Relaxed structures: Fm-3m Na2S(110) on Fm-3m BaS(100)

2 cells of Na2S(110) on 3 of BaS(100), with [1-10] along [011]; the film is strained by +4.6% and −1.4% in the plane and −0.8% along its normal. The learned potential PET-MAD placed the film on the substrate, for up to three pairs of terminations. DFT then relaxed up to 6 Å on each side of the interface, with the rest of the substrate held and the rest of the film rigid, and the same atoms of each slab alone.

The interface (18 Ba, 32 Na and 34 S atoms), relaxed in r2SCAN+rVV10:
84
Lattice="4.517 0 0 0 13.551 0 0 0 48" pbc="T T F"
S 0.002 0.002 6.697
Ba 2.262 2.259 6.691
S 0.002 4.519 6.697
Ba 2.262 6.776 6.691
S 0.002 9.036 6.697
Ba 2.262 11.293 6.691
Ba 0.004 0.004 9.832
S 2.26 2.264 9.823
Ba 0.004 4.521 9.832
S 2.26 6.781 9.823
Ba 0.004 9.038 9.832
S 2.26 11.298 9.823
S 0 0 13.04
Ba 2.259 2.259 13.04
S 0 4.517 13.04
Ba 2.259 6.776 13.04
S 0 9.034 13.04
Ba 2.259 11.293 13.04
Ba 0 0 16.234
S 2.259 2.259 16.234
Ba 0 4.517 16.234
S 2.259 6.776 16.234
Ba 0 9.034 16.234
S 2.259 11.293 16.234
Ba 2.259 2.236 19.407
S 4.515 4.516 19.394
Ba 2.257 6.791 19.404
S 4.516 9.059 19.447
S 4.516 13.525 19.448
Ba 2.257 11.29 19.511
S 2.257 2.348 22.514
Ba 0 4.511 22.474
S 2.254 6.681 22.509
Ba 0.001 0.082 22.68
Ba 4.512 8.939 22.68
S 2.257 11.29 22.959
Na 2.258 2.478 25.341
Na 2.25 6.546 25.337
Na 2.248 9.737 25.535
Na 2.262 12.841 25.543
S 0.001 0.924 25.639
S 4.51 8.106 25.636
S 2.25 4.515 27.531
Na 4.511 2.811 27.688
Na 4.507 6.223 27.682
Na 4.51 9.644 27.846
S 2.251 11.29 27.814
Na 4.508 12.936 27.852
S 4.507 1.126 30.008
Na 2.248 2.82 30.008
Na 2.248 6.208 30.008
S 4.507 7.902 30.008
Na 2.248 9.596 30.008
Na 2.248 12.983 30.008
Na 4.507 2.82 32.279
S 2.248 4.514 32.279
Na 4.507 6.208 32.279
Na 4.507 9.596 32.279
S 2.248 11.289 32.279
Na 4.507 12.983 32.279
S 4.507 1.126 34.55
Na 2.248 2.82 34.55
Na 2.248 6.208 34.55
S 4.507 7.902 34.55
Na 2.248 9.596 34.55
Na 2.248 12.983 34.55
Na 4.507 2.82 36.821
S 2.248 4.514 36.821
Na 4.507 6.208 36.821
Na 4.507 9.596 36.821
S 2.248 11.289 36.821
Na 4.507 12.983 36.821
Na 2.247 2.827 39.064
Na 2.249 6.202 39.066
Na 2.247 9.602 39.064
Na 2.249 12.978 39.066
S 4.506 1.127 39.166
S 4.506 7.903 39.166
S 2.253 4.514 41.248
S 2.253 11.289 41.248
Na 4.51 2.988 41.307
Na 4.511 6.04 41.309
Na 4.51 9.764 41.307
Na 4.511 12.816 41.309

The strained slab of Fm-3m Na2S(110) alone (32 Na and 16 S atoms), relaxed in r2SCAN+rVV10:
48
Lattice="4.517 0 0 0 13.551 0 0 0 28.8" pbc="T T F"
Na 2.255 2.646 6.507
Na 2.255 6.377 6.515
Na 2.256 9.424 6.51
Na 2.252 13.152 6.508
S 4.513 1.124 6.57
S 4.515 7.9 6.573
S 2.25 4.513 8.649
S 2.25 11.291 8.65
Na 4.512 2.818 8.749
Na 4.504 6.207 8.748
Na 4.512 9.598 8.749
Na 4.508 12.983 8.749
S 4.507 1.126 10.992
Na 2.248 2.82 10.992
Na 2.248 6.208 10.992
S 4.507 7.902 10.992
Na 2.248 9.596 10.992
Na 2.248 12.983 10.992
Na 4.507 2.82 13.263
S 2.248 4.514 13.263
Na 4.507 6.208 13.263
Na 4.507 9.596 13.263
S 2.248 11.289 13.263
Na 4.507 12.983 13.263
S 4.507 1.126 15.534
Na 2.248 2.82 15.534
Na 2.248 6.208 15.534
S 4.507 7.902 15.534
Na 2.248 9.596 15.534
Na 2.248 12.983 15.534
Na 4.507 2.82 17.805
S 2.248 4.514 17.805
Na 4.507 6.208 17.805
Na 4.507 9.596 17.805
S 2.248 11.289 17.805
Na 4.507 12.983 17.805
Na 2.247 2.827 20.049
Na 2.247 9.602 20.049
Na 2.249 6.202 20.051
Na 2.249 12.978 20.051
S 4.506 1.127 20.151
S 4.506 7.903 20.151
S 2.253 4.514 22.233
S 2.253 11.289 22.233
Na 4.51 2.988 22.292
Na 4.511 6.04 22.293
Na 4.51 9.764 22.292
Na 4.511 12.816 22.293
